Relaxed surfaces of CoTcO3 (R-3)

Miller indices refer to the conventional cell with roughly a = 5.1 Å, c = 13.9 Å. A slab's termination, or an adsorbate's site, needn't be the most stable one. Unless it was free, the lattice is the bulk crystal's, which may come from another functional.

A (0001) slab (6 Co, 18 O and 6 Tc atoms), relaxed in r2SCAN:
30
Lattice="5.1637 0 0 -2.5819 4.4719 0 0 0 27.5157" pbc="T T F"
Co 0 0 7.674
O 1.807 0.04 8.074
O 4.226 1.545 8.074
O 1.713 2.887 8.074
Tc 0 2.981 9.069
Tc 2.582 1.491 9.247
O 0.859 1.611 10.287
O -1.616 2.922 10.287
O 0.757 4.41 10.287
Co 0 0 11.111
Co 0 2.981 11.822
O 1.588 0.037 12.642
O 4.338 1.357 12.642
O 1.82 3.078 12.642
Tc 2.582 1.491 13.588
Tc 0 0 13.928
O 3.408 0.134 14.873
O 0.994 1.454 14.873
O 3.344 2.884 14.873
Co 0 2.981 15.694
Co 2.582 1.491 16.405
O -0.757 1.552 17.228
O 1.616 3.04 17.228
O -0.859 4.351 17.228
Tc 0 0 18.269
Tc 0 2.981 18.447
O 0.775 1.451 19.442
O -1.713 3.076 19.442
O 0.938 4.417 19.442
Co 2.582 1.491 19.842

A (0001) slab (18 Co, 54 O and 18 Tc atoms, net moment 4 μB), relaxed in r2SCAN:
90
Lattice="8.9438 0 0 4.4719 7.7456 0 0 0 27.5157" pbc="T T F"
Co 4.55 2.523 7.594
Co 8.816 5.191 7.625
Co 4.493 7.688 7.749
O 2.909 3.383 7.847
O 4.505 0.726 8.048
O 9.018 3.379 8.031
O 6.071 3.515 8.005
O 7.237 6.093 7.999
O 7.359 0.836 8.055
O 1.534 1.008 8.069
O 4.393 5.835 8.067
O 10.419 6 8.091
Tc 2.935 0.026 9.049
Tc 7.494 2.568 9.041
Tc 2.866 4.961 9.045
Tc 10.512 2.724 9.185
Tc 5.9 5.141 9.199
Tc 10.436 7.685 9.215
O 2.955 1.673 10.222
O 6.115 1.684 10.24
O 8.938 1.84 10.216
O 7.376 4.205 10.232
O 4.375 4.316 10.23
O 11.845 6.681 10.225
O 6.039 6.875 10.247
O 8.847 6.98 10.251
O 10.492 4.314 10.402
Co 4.504 2.543 11.106
Co 8.871 5.184 11.129
Co 13.389 7.735 11.059
Co 2.972 0.004 11.78
Co 7.453 2.569 11.773
Co 11.909 5.162 11.809
O 7.54 0.745 12.6
O 1.348 0.823 12.601
O 4.504 0.991 12.617
O 3.074 3.34 12.62
O 5.829 3.399 12.617
O 8.952 3.567 12.635
O 7.535 5.929 12.621
O 10.281 6.001 12.632
O 4.494 6.143 12.612
Tc 10.424 2.578 13.548
Tc 5.953 0.001 13.576
Tc 5.952 5.157 13.56
Tc 4.464 2.583 13.904
Tc 8.935 5.163 13.917
Tc 13.407 7.74 13.888
O 9.079 1.739 14.832
O 2.881 1.812 14.844
O 10.408 4.174 14.83
O 4.586 4.342 14.848
O 7.342 4.4 14.845
O 5.912 6.75 14.848
O 5.922 1.598 14.853
O 9.068 6.918 14.863
O 11.819 6.995 14.864
Co 7.45 2.579 15.655
Co 11.907 5.172 15.691
Co 7.444 7.736 15.684
Co 1.544 2.557 16.335
Co 5.971 0.005 16.406
Co 5.912 5.197 16.359
O 8.868 3.426 17.063
O 1.569 0.76 17.214
O 4.377 0.865 17.218
O 7.514 1.06 17.24
O 6.041 3.425 17.235
O 3.039 3.535 17.233
O 10.421 5.901 17.249
O 4.301 6.056 17.224
O 7.461 6.067 17.243
Tc 8.923 0.056 18.25
Tc 4.516 2.6 18.266
Tc 8.847 5.017 18.28
Tc 7.549 2.78 18.42
Tc 11.866 5.173 18.424
Tc 7.481 7.714 18.416
O 8.94 1.74 19.374
O 6.022 1.905 19.398
O 10.341 4.362 19.434
O 8.881 6.733 19.395
O 12.001 6.905 19.41
O 5.911 7.015 19.416
O 3.178 1.648 19.466
O 4.345 4.226 19.459
O 7.506 4.358 19.618
Co 5.923 0.052 19.716
Co 1.6 2.55 19.84
Co 5.865 5.217 19.871

A (01-15) slab (10 Co, 30 O and 10 Tc atoms, net moment 8 μB), relaxed in r2SCAN:
50
Lattice="5.1637 0 0 2.5819 8.7526 0 0 0 26.3652" pbc="T T F"
O 4.447 6.61 6.954
O 1.818 5.598 7.938
Tc 3.104 7.105 8.028
O 0.889 0.142 8.447
Co 2.549 3.972 8.426
O 4.393 4.195 8.639
Tc 5.18 6.124 8.794
O 6.232 7.808 8.898
Co 2.645 0.653 9.17
O 1.748 2.702 9.567
O 3.538 6.698 9.897
O 4.145 1.652 10.228
Tc 5.144 3.422 10.282
Co 2.589 8.659 10.328
O 5.929 5.252 10.531
O 1.81 0.434 11.075
Co 2.548 5.748 11.309
Tc 2.569 2.288 11.401
O 3.565 4.027 11.404
O 6.898 7.737 11.885
O 5.988 2.928 12.111
O 4.185 6.597 12.607
Co 5.157 4.854 12.677
Tc 5.165 8.331 12.682
O 3.351 1.451 13.044
O 1.813 5.368 13.322
Co 5.17 1.965 13.688
Tc 2.581 7.241 13.683
O 0.979 0.222 13.758
O 4.34 3.891 14.254
O 6.012 7.834 14.481
O 1.599 2.792 14.961
Tc 2.595 4.531 14.964
Co 2.616 1.071 15.056
O 3.354 6.385 15.29
O 4.398 1.567 15.834
Co 5.156 6.913 16.037
Tc 5.183 3.397 16.084
O 6.183 5.167 16.137
O 1.626 0.121 16.469
O 3.416 4.117 16.799
Co 2.519 6.166 17.195
O 6.677 7.763 17.468
Tc 5.147 0.696 17.572
O 5.934 2.624 17.726
Co 2.615 2.847 17.939
O 4.275 6.677 17.918
Tc 4.642 8.466 18.337
O 3.346 1.221 18.428
O 0.717 0.209 19.411
